Relaxed surfaces of ZnWMoN4 (R3m)

Miller indices refer to the conventional cell with roughly a = 2.9 Å, c = 27.6 Å. A slab's termination, or an adsorbate's site, needn't be the most stable one. Unless it was free, the lattice is the bulk crystal's, which may come from another functional.

A (0001) slab (2 Mo, 8 N, 2 W and 2 Zn atoms), relaxed in r2SCAN with the first 6 atoms held:
14
Lattice="2.9083 0 0 -1.4542 2.5187 0 0 0 31.7926" pbc="T T F"
N 1.454 0.84 12.656
W 0 0 13.904
N 1.454 0.84 15.194
Zn 0 1.679 16.599
N 0 0 17.966
Mo 1.454 0.84 19.254
Zn 1.454 0.84 6.897
N 1.454 0.84 8.849
Mo 0 1.679 10.011
N 1.454 0.84 11.267
N 0 0 20.497
N 0 0 21.882
W 0 1.679 23.178
N 0 0 24.234

A (11-20) slab (8 Mo, 32 N, 8 W and 8 Zn atoms), relaxed in r2SCAN with the first 28 atoms held:
56
Lattice="5.0374 0 0 1.6791 9.2288 0 0 0 24.9191" pbc="T T F"
N 5.037 0.679 10.278
W 1.679 1.926 10.278
N 5.037 3.217 10.278
Zn 3.358 4.622 10.278
N 1.679 5.989 10.278
Mo 5.037 7.277 10.278
N 1.679 8.519 10.278
N 2.519 0.679 11.732
W 4.198 1.926 11.732
N 2.519 3.217 11.732
Zn 5.877 4.622 11.732
N 4.198 5.989 11.732
Mo 2.519 7.277 11.732
N 4.198 8.519 11.732
N 5.037 0.679 13.187
W 1.679 1.926 13.187
N 5.037 3.217 13.187
Zn 3.358 4.622 13.187
N 1.679 5.989 13.187
Mo 5.037 7.277 13.187
N 1.679 8.519 13.187
N 2.519 0.679 14.641
W 4.198 1.926 14.641
N 2.519 3.217 14.641
Zn 5.877 4.622 14.641
N 4.198 5.989 14.641
Mo 2.519 7.277 14.641
N 4.198 8.519 14.641
N 5.132 0.615 7.346
N 4.996 3.307 7.384
Zn 3.352 4.623 7.391
N 1.767 5.966 7.356
N 1.698 8.544 7.382
W 1.387 2.054 7.52
Mo 5.291 7.19 7.505
Zn 0.852 4.665 8.734
N 2.516 0.686 8.818
W 4.127 1.936 8.781
N 2.521 3.213 8.841
N 4.21 5.972 8.844
Mo 2.614 7.275 8.778
N 4.228 8.528 8.803
N 5.035 0.686 16.101
W 1.608 1.936 16.138
N 5.04 3.213 16.078
N 1.691 5.972 16.075
Mo 5.133 7.275 16.141
N 1.709 8.528 16.116
Zn 3.371 4.665 16.185
W 3.906 2.054 17.399
Mo 2.772 7.19 17.414
N 2.478 3.307 17.535
Zn 5.871 4.623 17.528
N 4.217 8.544 17.537
N 2.613 0.615 17.573
N 4.285 5.966 17.563

A (0 1 -1 11) slab (12 Mo, 48 N, 12 W and 12 Zn atoms), relaxed in r2SCAN with the first 30 atoms held:
84
Lattice="5.8167 0 0 1.4542 13.056 0 0 0 25.4222" pbc="T T F"
Zn 2.908 6.227 10.931
Zn 5.817 6.227 10.931
N 1.454 7.788 11.305
N 4.362 7.788 11.305
N 2.908 11.357 11.313
N 5.817 11.357 11.313
Mo 2.908 9.292 11.622
Mo 5.817 9.292 11.622
W 1.454 1.353 11.992
W 4.362 1.353 11.992
N 2.908 2.859 12.311
N 5.817 2.859 12.311
N 2.908 12.339 12.296
N 5.817 12.339 12.296
Zn 1.454 4.446 12.711
Zn 4.362 4.446 12.711
N 2.908 6.006 13.085
N 5.817 6.006 13.085
N 1.454 9.576 13.094
N 4.362 9.576 13.094
Mo 1.454 7.51 13.403
Mo 4.362 7.51 13.403
W 1.454 12.627 13.772
W 4.362 12.627 13.772
N 1.454 1.077 14.091
N 4.362 1.077 14.091
N 1.454 10.558 14.077
N 4.362 10.558 14.077
Zn 2.908 2.664 14.491
Zn 5.817 2.664 14.491
Zn 5.826 10.268 7.051
N 1.42 11.591 7.711
N 4.396 11.577 7.696
N 1.445 1.66 7.905
N 4.376 1.726 7.9
Mo 2.917 12.875 8.122
Mo 5.809 12.941 8.136
N 2.913 6.179 8.199
Zn 5.829 8.174 8.235
N 5.832 6.271 8.416
W 1.407 4.855 8.518
W 4.425 4.879 8.527
N 1.439 2.759 8.621
N 4.339 2.827 8.573
Zn 2.91 8.028 8.564
N 2.908 9.609 9.544
N 2.904 0.074 9.59
N 5.82 0.069 9.589
N 5.819 9.62 9.575
Mo 1.454 11.053 9.827
Mo 4.364 11.057 9.82
W 2.901 3.104 10.192
W 5.818 3.099 10.202
N 2.905 1.062 10.537
N 5.818 1.056 10.538
N 1.45 4.649 10.49
N 4.365 4.651 10.494
N 2.911 7.798 14.844
N 1.454 4.216 14.877
N 4.364 4.21 14.903
N 5.814 7.798 14.852
Mo 2.908 5.758 15.191
Mo 5.819 5.759 15.196
W 2.903 10.863 15.582
W 5.821 10.851 15.559
N 2.912 8.782 15.786
N 5.813 8.784 15.803
N 1.46 12.297 15.843
N 4.356 12.289 15.837
Mo 1.459 4.003 16.845
N 1.464 6.097 16.751
Mo 4.357 4.01 16.878
N 4.353 6.04 16.922
Zn 3.015 0.767 16.961
Zn 5.708 0.776 16.97
N 2.9 2.638 17.02
N 5.829 2.648 17.05
W 1.467 9.029 17.254
W 4.345 9.03 17.265
N 1.461 7.179 17.455
N 4.355 7.154 17.506
N 2.92 10.292 17.663
N 5.808 10.31 17.717
Zn 5.803 12.155 18.333

A (1 0 -1 13) slab (7 Mo, 28 N, 7 W and 7 Zn atoms), relaxed in r2SCAN with the first 21 atoms held:
49
Lattice="2.9083 0 0 -1.4542 14.2931 0 0 0 25.063" pbc="T T F"
N 1.454 6.971 10.623
W 1.454 11.238 10.778
Zn 0 1.25 10.888
N 0 3.415 10.928
N 1.454 13.354 10.876
Mo 0 5.529 11.028
N 0 9.792 11.188
N 0 8.895 12.249
W 0 13.162 12.404
N 1.454 0.984 12.503
Zn 1.454 3.173 12.514
N 1.454 5.338 12.554
Mo 1.454 7.452 12.655
N 1.454 11.715 12.814
N 1.454 10.818 13.875
W 0 0.792 14.03
N 0 2.907 14.129
Zn 0 5.096 14.14
N 0 7.261 14.18
Mo 0 9.375 14.281
N 0 13.638 14.44
Zn 1.454 11.04 6.587
N 1.454 2.752 7.385
N 1.454 14.114 7.508
N 1.454 9.353 7.643
W 1.454 7.372 7.652
Mo 0 1.592 7.927
N 0 6.07 8.096
Zn 0 12.982 8.178
N 0 5.015 8.929
W 0 9.34 9.122
N 0 11.39 9.306
Mo 1.454 3.597 9.399
N 1.454 1.518 9.456
N 1.454 7.869 9.581
N 0 12.739 15.477
N 1.454 4.8 15.589
W 1.454 2.72 15.659
N 1.454 9.218 15.755
Mo 1.454 11.276 15.933
N 0 1.295 16.129
Zn 1.455 7.637 16.889
N 0 0.238 16.964
W 0 4.731 17.11
N 0 11.268 17.42
Mo 0 13.238 17.403
N 0.001 6.505 17.564
N 1.454 3.58 17.694
Zn 0.003 9.569 18.41
